Relaxed crystal structures

La3Zn4Ge4 (Immm), relaxed in r2SCAN:
{"group": "Immm", "cell": {"a": 4.293, "b": 4.342, "c": 25.183}, "sites": [["La", "2a", 0, 0, 0], ["La", "4j", 0.5, 0, 0.146], ["Zn", "4i", 0, 0, 0.25], ["Zn", "4j", 0.5, 0, 0.4048], ["Ge", "4i", 0, 0, 0.4505], ["Ge", "4j", 0.5, 0, 0.3074]]}

La3Cu4Ga4 (Immm), relaxed in r2SCAN:
{"group": "Immm", "cell": {"a": 4.236, "b": 4.335, "c": 24.829}, "sites": [["La", "2a", 0, 0, 0], ["La", "4j", 0.5, 0, 0.3473], ["Cu", "4i", 0, 0, 0.2498], ["Cu", "4j", 0.5, 0, 0.0997], ["Ga", "4i", 0, 0, 0.4484], ["Ga", "4j", 0.5, 0, 0.1999]]}

Pr3Ni4Ge4 (Immm), relaxed in r2SCAN:
{"group": "Immm", "cell": {"a": 4.162, "b": 4.184, "c": 23.764}, "sites": [["Pr", "2a", 0, 0, 0], ["Pr", "4j", 0.5, 0, 0.1506], ["Ni", "4i", 0, 0, 0.2484], ["Ni", "4j", 0.5, 0, 0.4006], ["Ge", "4i", 0, 0, 0.4461], ["Ge", "4j", 0.5, 0, 0.3004]]}

Ba3Au4Ge4 (Immm), relaxed in r2SCAN:
{"group": "Immm", "cell": {"a": 4.592, "b": 4.741, "c": 25.9}, "sites": [["Ba", "2a", 0, 0, 0], ["Ba", "4j", 0.5, 0, 0.1493], ["Au", "4i", 0, 0, 0.2489], ["Au", "4j", 0.5, 0, 0.4026], ["Ge", "4i", 0, 0, 0.4516], ["Ge", "4j", 0.5, 0, 0.3005]]}
